Relaxed surfaces of Sr3LaMn2AgO9 (P321)

Miller indices refer to the conventional cell with roughly a = 9.5 Å, c = 8.1 Å. A slab's termination, or an adsorbate's site, needn't be the most stable one. Unless it was free, the lattice is the bulk crystal's, which may come from another functional.

A (11-20) slab (9 Ag, 9 La, 18 Mn, 81 O and 27 Sr atoms), relaxed in r2SCAN with the first 48 atoms held:
144
Lattice="8.1793 0 0 0 16.3825 0 0 0 28.438" pbc="T T F"
La 0 2.882 12.549
La 0 13.501 12.549
Sr 4.09 2.73 12.637
O 0.222 5.651 12.628
Sr 4.09 8.191 12.637
O 7.957 10.732 12.628
Sr 4.09 13.652 12.637
O 3.887 5.57 12.668
O 4.293 10.812 12.668
O 4.09 0 12.795
La 0 8.191 12.812
O 6.381 1.367 13.323
O 6.184 4.239 13.318
O 1.995 12.143 13.318
O 1.798 15.016 13.323
O 1.798 1.454 13.475
O 6.381 14.929 13.475
O 6.184 6.847 13.603
O 1.995 9.536 13.603
Ag 0 0 14.213
Mn 2.809 0 14.213
Mn 5.37 0 14.213
Ag 2.053 5.461 14.213
Mn 4.823 5.461 14.213
Mn 7.404 5.461 14.213
Mn 0.776 10.922 14.213
Mn 3.356 10.922 14.213
Ag 6.126 10.922 14.213
O 0.222 3.993 14.842
O 7.957 12.39 14.842
O 4.09 1.228 14.922
O 3.887 4.068 14.891
O 4.293 12.314 14.891
O 4.09 15.155 14.922
O 3.887 6.744 15.08
O 4.293 9.639 15.08
O 0.222 6.739 15.17
O 7.957 9.643 15.17
Sr 6.039 2.728 15.595
Sr 2.141 13.654 15.595
O 6.184 5.297 15.718
O 1.995 11.086 15.718
O 6.381 0.087 15.842
O 1.798 16.295 15.842
Sr 2.141 2.561 15.885
Sr 6.039 8.024 15.889
Sr 2.141 8.359 15.889
Sr 6.039 13.822 15.885
O 4.108 2.619 7.77
O 4.072 13.763 7.77
Ag 6.08 2.638 7.921
O 8.074 2.585 7.871
O 4.09 8.191 7.935
Ag 2.099 13.745 7.921
O 0.105 13.797 7.871
La 0.056 5.254 8.134
Sr 3.988 5.535 8.078
Sr 4.191 10.848 8.077
La 8.124 11.129 8.134
Sr 4.09 0 8.23
La 0 0 8.428
O 1.736 6.804 8.596
O 6.444 9.579 8.596
O 1.999 3.981 8.682
O 6.345 6.569 8.665
O 1.834 9.814 8.665
O 6.181 12.401 8.682
O 1.974 1.226 8.888
O 6.206 15.157 8.888
Mn 5.384 8.141 9.346
Mn 2.796 8.242 9.346
Mn 3.382 2.741 9.446
Mn 4.797 13.642 9.446
Mn 0.815 2.701 9.502
Ag 0 8.192 9.501
Mn 7.364 13.682 9.502
O 4.317 4.124 10.068
O 7.983 4.179 10.131
O 4.053 6.973 10.076
O 4.127 9.41 10.076
O 0.197 12.204 10.131
O 3.863 12.259 10.068
O 4.345 1.448 10.238
O 3.835 14.934 10.238
O 7.949 1.422 10.381
O 0.23 14.961 10.381
O 2.033 2.848 10.976
Sr 2.164 5.483 10.969
O 1.815 8.171 11.01
O 6.364 8.211 11.01
Sr 6.016 10.9 10.969
O 6.146 13.535 10.975
Sr 2.162 0.12 11.232
Sr 6.014 5.595 11.187
Sr 2.166 10.787 11.187
Sr 6.017 16.263 11.232
O 7.984 2.615 17.324
La 0.023 5.365 17.348
La 8.156 11.017 17.348
O 0.195 13.767 17.324
Sr 4.09 0 17.424
O 4.349 2.632 17.436
Sr 4.09 5.457 17.378
Sr 4.089 10.925 17.378
O 3.831 13.751 17.436
O 4.09 8.191 17.461
La 0 0 17.588
O 2.05 3.963 18.08
O 1.792 6.824 18.056
O 6.387 9.559 18.056
O 6.129 12.419 18.08
O 6.382 6.725 18.192
O 1.798 9.657 18.192
O 2.021 1.359 18.307
O 6.158 15.024 18.307
Mn 2.814 8.176 18.915
Mn 5.366 8.207 18.915
Mn 3.393 2.719 19.023
Ag 6.151 2.682 18.99
Mn 0.765 2.755 18.976
Mn 7.414 13.627 18.976
Ag 2.028 13.699 18.991
Mn 4.786 13.663 19.023
O 8.011 4.35 19.547
O 0.169 12.032 19.547
O 4.076 6.906 19.569
O 4.103 9.476 19.569
O 7.937 1.364 19.723
O 4.31 4.165 19.681
O 3.87 12.218 19.681
O 0.242 15.019 19.723
O 4.295 1.357 19.84
O 3.885 15.025 19.84
Sr 2.167 5.386 20.217
Sr 6.012 10.996 20.217
O 2.013 2.834 20.391
Sr 6.049 5.662 20.373
Sr 2.131 10.72 20.373
O 6.166 13.549 20.391
Sr 2.1 0.294 20.492
Ag 0 8.191 20.474
Sr 6.079 16.088 20.492
O 1.981 8.141 20.568
O 6.199 8.242 20.568

A (10-10) slab (6 Ag, 6 La, 12 Mn, 54 O and 18 Sr atoms), relaxed in r2SCAN:
96
Lattice="8.1793 0 0 0 9.4584 0 0 0 31.9679" pbc="T T F"
O 4.041 4.428 7.86
O 6.178 0.905 8.084
O 8.084 4.38 8.172
Sr 5.92 3.245 8.624
Sr 2.126 3.388 8.798
O 6.192 7.994 9.032
La 8.09 6.225 9.093
Mn 4.92 9.453 9.082
Mn 7.395 0.044 9.163
O 3.645 1.395 9.17
Sr 4.215 6.172 9.278
O 0.482 1.457 9.359
Ag 2.067 0.218 9.586
O 3.573 8.429 9.987
O 0.533 8.485 10.179
O 1.881 5.533 10.398
O 6.401 5.49 10.536
O 4.179 3.943 10.681
O 6.204 0.588 10.845
O 1.83 3.091 11.789
Mn 2.825 4.669 11.821
Sr 6.051 7.772 11.804
La 8.101 1.498 11.928
Sr 4.198 1.685 11.897
Ag 0.023 4.744 11.919
Mn 5.386 4.712 11.938
O 4.096 6.133 11.87
O 6.427 3.159 12.143
Sr 2.141 7.706 12.085
O 4.078 4.023 13.14
O 1.988 0.589 13.217
O 1.772 5.447 13.282
O 6.347 5.656 13.333
O 7.967 8.462 13.299
O 4.269 8.595 13.252
Sr 2.146 3.042 14.436
O 4.291 1.533 14.493
O 7.949 1.551 14.455
Sr 4.092 6.278 14.623
Mn 0.78 9.425 14.586
Mn 3.352 9.447 14.569
Ag 6.127 9.441 14.626
Sr 6.026 3.347 14.674
O 2.005 7.922 14.739
La 8.166 6.365 14.789
O 2.005 0.856 15.803
O 0.209 4.048 15.903
O 3.869 4.016 16.012
O 4.307 8.746 15.955
O 7.968 8.777 16.064
O 6.172 5.585 16.164
La 0.011 1.636 17.177
O 6.172 3.193 17.228
Sr 4.084 1.549 17.343
Ag 2.05 4.712 17.341
Sr 2.15 8.076 17.293
Mn 4.825 4.718 17.399
Mn 7.397 4.696 17.381
O 0.227 6.281 17.512
O 3.886 6.263 17.475
Sr 6.031 7.772 17.53
O 1.83 0.927 18.634
O 6.405 0.718 18.685
O 0.21 3.733 18.668
O 3.908 3.866 18.716
O 6.189 5.318 18.75
O 4.099 8.752 18.827
O 1.75 7.888 19.824
Sr 6.036 2.976 19.882
Ag 8.154 0.016 20.047
La 0.076 6.227 20.039
Mn 2.791 9.441 20.029
O 4.081 1.404 20.097
Sr 3.979 6.414 20.07
Mn 5.352 9.398 20.146
Sr 2.126 3.043 20.162
O 6.347 7.82 20.179
O 1.973 5.317 21.122
O 3.998 8.672 21.286
O 1.776 0.761 21.431
O 6.296 0.803 21.569
O 7.645 3.756 21.788
O 4.604 3.699 21.981
Ag 6.11 4.947 22.381
O 7.695 6.185 22.609
Sr 3.962 1.442 22.689
Mn 0.782 4.773 22.804
O 4.532 6.124 22.797
La 0.087 1.495 22.873
O 1.984 3.265 22.935
Mn 3.257 4.723 22.886
Sr 6.05 8.117 23.17
Sr 2.255 7.974 23.341
O 0.093 9.109 23.795
O 1.999 5.634 23.883
O 4.134 9.157 24.107

A (10-11) slab (6 Ag, 6 La, 12 Mn, 54 O and 18 Sr atoms, net moment 3 μB), relaxed in r2SCAN with the first 38 atoms held:
96
Lattice="9.4584 0 0 4.7292 11.5758 0 0 0 27.985" pbc="T T F"
Sr 7.882 6.737 11.774
O 3.185 6.958 11.841
O 0.957 1.168 11.87
Sr 6.111 3.426 12.326
Ag 9.458 3.366 12.263
O 8.569 9.321 12.432
O 10.136 5.647 12.576
Ag 9.458 11.559 12.739
La 12.786 11.559 12.739
O 5.407 5.895 12.902
O 3.839 2.221 13.046
Sr 10.84 8.116 13.152
Ag 4.729 8.176 13.215
O 7.914 4.584 13.637
O 5.686 10.375 13.608
Sr 3.153 4.805 13.704
O 6.358 1.316 13.95
Mn 9.458 5.323 14.223
O 8.564 7.149 14.323
Sr 1.676 1.377 14.372
O 12.602 9.604 14.377
O 10.326 3.754 14.466
Mn 4.729 1.968 14.727
O 5.438 3.742 14.765
La 7.795 9.52 14.775
O 3.991 0.225 15.039
O 8.848 0.442 15.101
O 10.964 6.401 15.07
Sr 6.401 6.062 15.203
Mn 4.729 10.175 15.217
O 5.358 8.431 15.548
O 3.312 2.873 15.633
Sr 7.882 2.873 15.633
O 10.087 8.89 15.717
Mn 9.458 7.147 16.049
Sr 11.13 11.259 16.063
O 8.848 5.304 16.165
O 6.234 10.92 16.196
O 5.997 4.661 7.927
O 12.591 10.463 7.974
Sr 7.808 10.671 8.238
O 5.631 9.677 8.286
Mn 4.592 11.132 8.529
O 8.596 1.408 8.56
Sr 6.201 7.144 8.621
O 8.861 6.016 8.914
Mn 9.398 7.785 8.895
O 10.073 9.596 8.858
La 7.811 3.835 9.018
O 1.522 0.62 9.245
Mn 4.8 4.397 9.307
O 4.043 6.22 9.328
Sr 6.434 0.383 9.435
O 5.155 2.555 9.54
O 7.924 8.72 9.799
Sr 12.597 8.698 9.854
O 10.225 3.144 9.999
Mn 9.537 1.441 10.202
O 13.645 11.062 10.319
Sr 11.127 5.501 10.366
O 8.711 11.308 10.436
O 6.396 5.19 10.511
O 10.219 7.825 10.678
Mn 9.457 9.567 10.706
La 3.074 2.021 10.762
O 5.527 7.82 10.934
O 7.881 1.947 11.048
O 3.807 4.354 11.053
Mn 4.72 6.196 11.227
Sr 6.406 10.178 11.239
O 11.091 10.254 11.433
O 5.512 1.97 16.466
O 3.959 5.446 16.529
La 12.412 7.877 16.5
Mn 4.708 3.66 16.659
O 0.855 1.957 16.784
O 7.875 7.774 16.798
O 13.328 10.176 16.908
Mn 9.455 0.392 17.085
Sr 11.098 4.282 17.078
Sr 3.096 0.884 17.489
O 6.269 4.468 17.486
O 7.934 1.179 17.604
O 10.325 7.089 17.702
O 3.943 3.182 18.199
Ag 5.086 6.042 18.176
Sr 5.926 9.129 18.189
Ag 9.881 9.239 18.319
O 9.778 11.32 18.349
O 4.024 7.651 18.465
La 8.291 5.856 18.552
O 0.839 0.09 18.678
Sr 6.08 1.809 18.868
O 9.47 4.104 19.074
Ag 9.815 2.11 19.224
O 6.412 6.835 19.397

A (01-11) slab (6 Ag, 6 La, 12 Mn, 54 O and 18 Sr atoms, net moment 2 μB), relaxed in r2SCAN with the first 35 atoms held:
96
Lattice="9.4584 0 0 -4.7292 11.5758 0 0 0 26.986" pbc="T T F"
O 3.224 2.321 11.347
Sr 1.576 10.601 11.679
O 3.772 4.909 11.897
O -3.185 10.667 11.9
O -1.628 6.988 12.048
O 5.624 1.573 12.094
Mn 4.729 3.299 12.094
Sr 3.054 7.41 12.11
O 6.315 4.138 12.666
Mn 0 7.764 12.702
O -0.709 9.538 12.74
O 3.862 9.837 12.729
La 1.664 3.74 12.75
O 0.89 6.083 12.952
Sr 3.347 0.401 13.059
Ag 0 0.464 13.119
O -0.629 2.797 13.378
Sr -3.153 8.669 13.608
O 1.418 8.669 13.608
O 4.101 2.965 13.838
Ag 4.729 5.298 14.096
Sr -1.382 5.361 14.156
O 0.89 11.255 14.264
O 1.586 1.624 14.549
La 6.393 2.023 14.465
O 3.862 7.502 14.487
O -0.709 7.8 14.475
Mn 0 9.574 14.514
Mn 0 2.463 15.121
O 0.895 4.189 15.121
Sr 3.054 9.928 15.105
O -1.628 10.35 15.168
O 8.501 0.854 15.319
O 6.274 6.671 15.316
Sr 1.576 6.737 15.537
O 1.462 9.709 7.701
Ag 0.111 11.314 7.898
O 1.509 3.026 8.048
Sr 6.398 2.92 8.154
O -0.857 2.172 8.517
Sr 3.337 11.218 8.534
O 4.037 1.694 8.603
La 1.771 7.813 8.725
O 0.877 5.479 8.809
Mn 0.134 3.675 8.856
O -2.976 7.425 9.006
O 3.861 6.639 9.254
Mn 4.896 8.254 9.282
O -3.889 10.077 9.306
Sr 3.046 4.236 9.399
O -1.605 4.544 9.543
O 6.347 0.954 9.608
Sr 1.667 0.998 9.68
O 3.257 9.189 10.034
O 5.313 3.432 10.239
Mn 4.753 1.456 10.261
Ag -0.357 6.096 10.405
Sr -1.773 9.203 10.392
O -0.66 11.405 10.539
O 0.713 3.349 10.553
La 6.055 5.848 10.683
O 8.783 0.158 10.835
O 0.687 8.015 10.918
Sr 7.829 2.466 11.101
Mn 4.738 10.054 11.146
O 5.347 8.157 11.345
O 7.962 3.436 15.862
O 5.327 9.203 15.995
Mn 4.709 7.247 16.083
Sr 2.983 3.356 16.265
O 0.734 9.251 16.266
O 4.042 5.602 16.408
Ag 0.122 11.524 16.518
La 1.54 0.067 16.572
O -0.676 5.938 16.619
O 5.618 2.453 16.766
Sr -1.675 8.159 16.809
O 0.621 2.353 16.927
Mn 0.016 4.307 16.991
O 3.29 8.151 17.191
Sr 6.399 4.894 17.367
O 3.313 1.264 17.641
O 1.579 4.916 17.602
Mn 4.954 9.144 17.757
Sr 7.936 1.622 17.875
O 5.581 7.344 17.877
O 3.918 10.664 17.911
O -2.98 9.897 18.196
Mn 4.783 2.015 18.302
O -0.968 4.109 18.511
La 1.724 9.568 18.458
O 5.799 0.511 18.684
O 4.569 3.671 18.81
Sr 3.249 6.06 18.755
Ag -0.005 6.035 19.247
O 1.383 7.681 19.422
